Relaxed surfaces of ZrTmGa4 (Imm2)

Miller indices refer to the conventional cell with roughly a = 4.1 Å, b = 6.7 Å, c = 8.0 Å. A slab's termination, or an adsorbate's site, needn't be the most stable one. Unless it was free, the lattice is the bulk crystal's, which may come from another functional.

A (011) slab (12 Ga, 3 Tm and 3 Zr atoms), relaxed in r2SCAN with the first 8 atoms held:
18
Lattice="4.0655 0 0 2.0327 5.2311 0 0 0 29.6591" pbc="T T F"
Ga 4.065 3.79 11.701
Ga 2.033 0.917 12.804
Ga 4.065 2.069 13.747
Zr 2.033 4.308 13.883
Tm 2.033 1.333 15.781
Ga 4.065 3.559 15.881
Ga 2.033 4.685 16.855
Ga 4.065 1.811 17.958
Ga 2.033 5.155 7.822
Ga 2.033 1.303 8.375
Zr 4.065 3.412 8.735
Tm 4.065 0.474 10.665
Ga 2.033 2.673 10.714
Zr 4.065 5.101 18.931
Ga 2.033 2.881 18.978
Ga 2.033 4.414 21.029
Tm 4.065 2.188 21.072
Ga 2.033 0.346 21.856

A (103) slab (20 Ga, 5 Tm and 5 Zr atoms), relaxed in r2SCAN with the first 8 atoms held:
30
Lattice="6.7357 0 0 -3.3678 7.2945 0 0 0 25.1051" pbc="T T F"
Zr 0 0.951 10.763
Tm 3.368 4.928 12.112
Ga 2.011 2.259 12.474
Ga 4.725 2.259 12.474
Ga -1.337 7.037 12.603
Ga 1.337 7.037 12.603
Zr 0 4.35 12.993
Tm 0 1.032 14.343
Tm 0 5.268 7.778
Ga 1.333 2.622 7.935
Ga 5.403 2.622 7.935
Ga 1.285 0.066 8.026
Ga 5.45 0.066 8.026
Zr 3.368 4.87 8.621
Tm 3.368 1.491 9.768
Ga -1.366 6.152 10.25
Ga 1.366 6.152 10.25
Ga -1.332 3.605 10.36
Ga 1.332 3.605 10.36
Ga -1.965 5.705 14.745
Ga 1.965 5.705 14.745
Ga 1.952 3.163 14.812
Ga 4.783 3.163 14.812
Zr 3.368 0.602 15.327
Tm 0 4.55 16.658
Zr 3.368 4.149 17.032
Ga 1.407 2.004 17.115
Ga 5.328 2.004 17.115
Ga -2.028 6.732 17.121
Ga 2.028 6.732 17.121

A (112) slab (20 Ga, 5 Tm and 5 Zr atoms), relaxed in r2SCAN with the first 12 atoms held:
30
Lattice="5.6121 0 0 -2.5695 7.4361 0 0 0 27.1929" pbc="T T F"
Tm 2.537 2.271 11.287
Ga 2.586 5.24 11.319
Ga -1.215 6.958 11.663
Ga -0.588 2.402 12.903
Ga 1.198 4.149 13.231
Zr 1.236 7.095 13.293
Ga 1.016 0.535 13.945
Tm -1.603 5.003 13.914
Ga 2.827 2.253 14.29
Ga 0.885 5.134 15.529
Zr -0.334 2.391 15.919
Ga 2.67 6.881 15.858
Ga -0.468 4.219 7.659
Ga 1.22 6.127 7.913
Zr 3.975 1.709 8.244
Ga 1.135 2.337 8.464
Tm -1.553 6.904 8.648
Ga 2.787 4.247 8.881
Ga 0.974 7.111 10.304
Ga -0.241 1.428 10.618
Zr -0.212 4.376 10.656
Tm 2.415 0.263 16.558
Ga 2.46 3.198 16.627
Ga -1.315 4.943 16.914
Ga 5.035 0.427 18.262
Zr 1.201 5.213 18.385
Ga 1.093 2.372 18.714
Tm 3.9 3.05 19.174
Ga -1.586 5.984 19.23
Ga 2.687 0.388 19.54

A (001) slab (16 Ga, 4 Tm and 4 Zr atoms), relaxed in r2SCAN with the first 8 atoms held:
24
Lattice="4.0655 0 0 0 6.7357 0 0 0 29.8221" pbc="T T F"
Tm 0 3.368 12.399
Zr 0 0 13.454
Ga 2.033 2.011 14.167
Ga 2.033 4.725 14.167
Ga 0 2.031 15.655
Ga 0 4.704 15.655
Tm 2.033 0 16.402
Zr 2.033 3.368 17.457
Ga 0 2.084 7.755
Ga 0 4.651 7.755
Tm 2.033 0 8.184
Zr 2.033 3.368 9.486
Ga 0 1.315 10.168
Ga 0 5.421 10.168
Ga 2.033 1.333 11.66
Ga 2.033 5.403 11.66
Ga 0 1.364 18.178
Ga 0 5.371 18.178
Ga 2.033 1.366 19.631
Ga 2.033 5.37 19.631
Tm 0 3.368 20.52
Zr 0 0 21.294
Ga 2.033 1.908 22.171
Ga 2.033 4.828 22.171

A (103) slab (16 Ga, 4 Tm and 4 Zr atoms), relaxed in RPBE with the first 12 atoms held:
24
Lattice="6.8383 0 0 -3.4191 7.4256 0 0 0 23.0521" pbc="T T F"
Tm 3.419 1.533 9.927
Ga -1.385 6.239 10.296
Ga 1.385 6.239 10.296
Ga -1.352 3.668 10.441
Ga 1.352 3.668 10.441
Zr 0 0.923 10.849
Tm 3.419 4.979 12.203
Ga 2.034 2.26 12.572
Ga 4.804 2.26 12.572
Ga -1.352 7.115 12.717
Ga 1.352 7.115 12.717
Zr 0 4.37 13.126
Tm 0 5.349 7.793
Ga 1.391 2.674 7.943
Ga 5.447 2.674 7.943
Ga 1.321 0.063 8.039
Ga 5.517 0.063 8.039
Zr 3.419 4.966 8.671
Tm 0 1.043 14.515
Zr 3.419 0.665 14.992
Ga 2.04 3.261 15.035
Ga 4.798 3.261 15.035
Ga -1.939 5.893 15.06
Ga 1.939 5.893 15.06

A (103) slab (16 Ga, 4 Tm and 4 Zr atoms), relaxed in RPBE with the first 12 atoms held:
24
Lattice="6.8383 0 0 -3.4191 7.4256 0 0 0 23.0521" pbc="T T F"
Tm 0 5.349 6.543
Ga 1.391 2.674 6.693
Ga 5.447 2.674 6.693
Ga 1.321 0.063 6.789
Ga 5.517 0.063 6.789
Zr 3.419 4.966 7.421
Tm 3.419 1.533 8.677
Ga -1.385 6.239 9.046
Ga 1.385 6.239 9.046
Ga -1.352 3.668 9.191
Ga 1.352 3.668 9.191
Zr 0 0.923 9.599
Tm 3.419 4.939 11.083
Ga 1.963 2.309 11.383
Ga 4.875 2.309 11.383
Ga -1.44 7.148 11.454
Ga 1.44 7.148 11.454
Zr 0 4.544 11.935
Tm 0 1.113 13.353
Zr 3.419 0.765 13.682
Ga 2.029 3.342 13.836
Ga 4.81 3.342 13.836
Ga -1.909 5.977 13.861
Ga 1.909 5.977 13.861

A (103) slab (16 Ga, 4 Tm and 4 Zr atoms), relaxed in RPBE with the first 12 atoms held:
24
Lattice="6.8383 0 0 -3.4191 7.4256 0 0 0 23.0521" pbc="T T F"
Ga -1.939 5.893 6.742
Ga 1.939 5.893 6.742
Zr 3.419 0.665 6.81
Ga 2.04 3.261 6.767
Ga 4.798 3.261 6.767
Tm 0 1.043 7.287
Zr 0 4.37 8.677
Ga -1.352 7.115 9.085
Ga 1.352 7.115 9.085
Ga 2.034 2.26 9.23
Ga 4.804 2.26 9.23
Tm 3.419 4.979 9.599
Zr 0 0.971 11.08
Ga -1.364 3.633 11.399
Ga 1.364 3.633 11.399
Ga -1.4 6.238 11.503
Ga 1.4 6.238 11.503
Tm 3.419 1.483 11.972
Zr 3.419 4.944 13.157
Ga 1.324 0.029 13.806
Ga 5.514 0.029 13.806
Ga 1.387 2.653 13.903
Ga 5.451 2.653 13.903
Tm 0 5.326 14.01

A (103) slab with N added as an adsorbate (16 Ga, 1 N, 4 Tm and 4 Zr atoms), relaxed in RPBE with the first 12 atoms held:
25
Lattice="6.8383 0 0 -3.4191 7.4256 0 0 0 23.0521" pbc="T T F"
Tm 0 5.349 6.543
Ga 1.391 2.674 6.693
Ga 5.447 2.674 6.693
Ga 1.321 0.063 6.789
Ga 5.517 0.063 6.789
Zr 3.419 4.966 7.421
Tm 3.419 1.533 8.677
Ga -1.385 6.239 9.046
Ga 1.385 6.239 9.046
Ga -1.352 3.668 9.191
Ga 1.352 3.668 9.191
Zr 0 0.923 9.599
Tm 3.414 4.963 11.058
Ga 2.005 2.291 11.377
Ga -1.424 7.13 11.426
Ga 1.422 7.182 11.424
Ga 4.878 2.355 11.459
Zr 0.008 4.533 11.852
Tm 0.052 1.048 13.509
Ga 2.032 3.426 13.718
Zr 3.325 0.714 13.836
Ga -2.136 5.75 13.782
Ga 1.858 5.98 13.785
Ga 4.859 3.239 14.055
N 1.667 0.062 14.633

A (103) slab with N added as an adsorbate (16 Ga, 1 N, 4 Tm and 4 Zr atoms), relaxed in RPBE with the first 12 atoms held:
25
Lattice="6.8383 0 0 -3.4191 7.4256 0 0 0 23.0521" pbc="T T F"
Ga -1.939 5.893 6.742
Ga 1.939 5.893 6.742
Zr 3.419 0.665 6.81
Ga 2.04 3.261 6.767
Ga 4.798 3.261 6.767
Tm 0 1.043 7.287
Zr 0 4.37 8.677
Ga -1.352 7.115 9.085
Ga 1.352 7.115 9.085
Ga 2.034 2.26 9.23
Ga 4.804 2.26 9.23
Tm 3.419 4.979 9.599
Zr 0.017 0.992 11.054
Ga -1.353 3.621 11.33
Ga 1.347 3.652 11.373
Ga -1.378 6.236 11.509
Ga 1.426 6.258 11.548
Tm 3.432 1.453 11.938
Zr 3.551 4.874 13.337
Ga 1.324 0.158 13.721
Ga -1.137 2.493 13.826
Ga 1.521 2.748 13.868
Ga 2.088 7.377 13.926
Tm -0.113 5.325 14.26
N -1.879 4.193 14.561

A (103) slab with N added as an adsorbate (16 Ga, 1 N, 4 Tm and 4 Zr atoms), relaxed in RPBE with the first 12 atoms held:
25
Lattice="6.8383 0 0 -3.4191 7.4256 0 0 0 23.0521" pbc="T T F"
Tm 0 5.349 6.543
Ga 1.391 2.674 6.693
Ga 5.447 2.674 6.693
Ga 1.321 0.063 6.789
Ga 5.517 0.063 6.789
Zr 3.419 4.966 7.421
Tm 3.419 1.533 8.677
Ga -1.385 6.239 9.046
Ga 1.385 6.239 9.046
Ga -1.352 3.668 9.191
Ga 1.352 3.668 9.191
Zr 0 0.923 9.599
Tm 3.427 4.935 11.07
Ga 1.983 2.322 11.343
Ga 4.826 2.256 11.352
Ga 1.452 7.09 11.525
Ga -1.41 7.168 11.473
Zr -0.019 4.52 11.786
Tm 0.07 1.155 13.49
Ga 4.899 3.344 13.737
Ga 2.022 3.55 13.773
Ga -1.962 5.89 13.758
Zr 3.313 0.843 13.876
Ga 1.918 6.065 14.061
N 1.79 1.793 14.648

A (112) slab (12 Ga, 3 Tm and 3 Zr atoms), relaxed in RPBE with the first 6 atoms held:
18
Lattice="5.7187 0 0 -2.5966 7.5553 0 0 0 22.0543" pbc="T T F"
Ga 0.971 7.203 10.325
Ga -0.325 1.435 10.645
Zr -0.293 4.416 10.728
Tm 2.542 2.296 11.343
Ga 2.588 5.312 11.383
Ga -1.265 7.052 11.729
Ga -0.53 4.261 7.646
Ga 1.209 6.254 7.837
Zr 4.013 1.716 8.233
Ga 1.127 2.325 8.447
Tm -1.619 6.978 8.66
Ga 2.774 4.299 8.891
Ga -0.518 2.406 13.106
Zr 1.247 7.307 13.25
Ga 1.166 4.438 13.547
Tm -1.687 5.079 13.991
Ga 1.014 0.464 14.158
Ga 2.761 2.377 14.393

A (112) slab (12 Ga, 3 Tm and 3 Zr atoms), relaxed in RPBE with the first 9 atoms held:
18
Lattice="5.7187 0 0 -2.5966 7.5553 0 0 0 22.0543" pbc="T T F"
Ga 2.761 2.377 6.411
Ga 1.014 0.464 6.647
Tm -1.687 5.079 6.813
Ga 1.166 4.438 7.257
Zr 1.247 7.307 7.555
Ga -0.518 2.406 7.699
Ga -1.265 7.052 9.075
Ga 2.588 5.312 9.421
Tm 2.542 2.296 9.461
Ga -0.289 1.494 10.144
Zr -0.237 4.45 10.152
Ga 0.962 7.237 10.503
Ga 2.784 4.313 11.914
Tm -1.625 6.998 12.149
Ga 1.139 2.346 12.373
Zr 4.029 1.734 12.576
Ga 1.207 6.262 12.972
Ga -0.54 4.274 13.203

A (112) slab with N added as an adsorbate (12 Ga, 1 N, 3 Tm and 3 Zr atoms), relaxed in RPBE with the first 9 atoms held:
19
Lattice="5.7187 0 0 -2.5966 7.5553 0 0 0 22.0543" pbc="T T F"
Ga -0.53 4.261 6.396
Ga 1.209 6.254 6.587
Zr 4.013 1.716 6.983
Ga 1.127 2.325 7.197
Tm -1.619 6.978 7.41
Ga 2.774 4.299 7.641
Ga 0.971 7.203 9.075
Ga -0.325 1.435 9.395
Zr -0.293 4.416 9.478
Tm 2.471 2.29 10.128
Ga 2.597 5.242 10.149
Ga -1.277 7.036 10.483
Ga -0.697 2.479 11.765
Ga 1.312 4.1 12.243
Zr 1.212 7.172 12.163
Ga 0.961 0.651 12.831
Tm -1.472 5.154 12.936
N 0.597 5.651 13.269
Ga 2.943 2.336 13.491

A (112) slab (12 Ga, 3 Tm and 3 Zr atoms), relaxed in RPBE with the first 9 atoms held:
18
Lattice="5.7187 0 0 -2.5966 7.5553 0 0 0 22.0543" pbc="T T F"
Ga -0.53 4.261 6.396
Ga 1.209 6.254 6.587
Zr 4.013 1.716 6.983
Ga 1.127 2.325 7.197
Tm -1.619 6.978 7.41
Ga 2.774 4.299 7.641
Ga 0.971 7.203 9.075
Ga -0.325 1.435 9.395
Zr -0.293 4.416 9.478
Tm 2.504 2.263 10.128
Ga 2.54 5.215 10.162
Ga -1.292 7.008 10.484
Ga -0.535 2.39 11.869
Zr 1.24 7.283 12.002
Ga 1.142 4.41 12.347
Tm -1.708 5.059 12.75
Ga 0.998 0.444 12.902
Ga 2.751 2.347 13.173
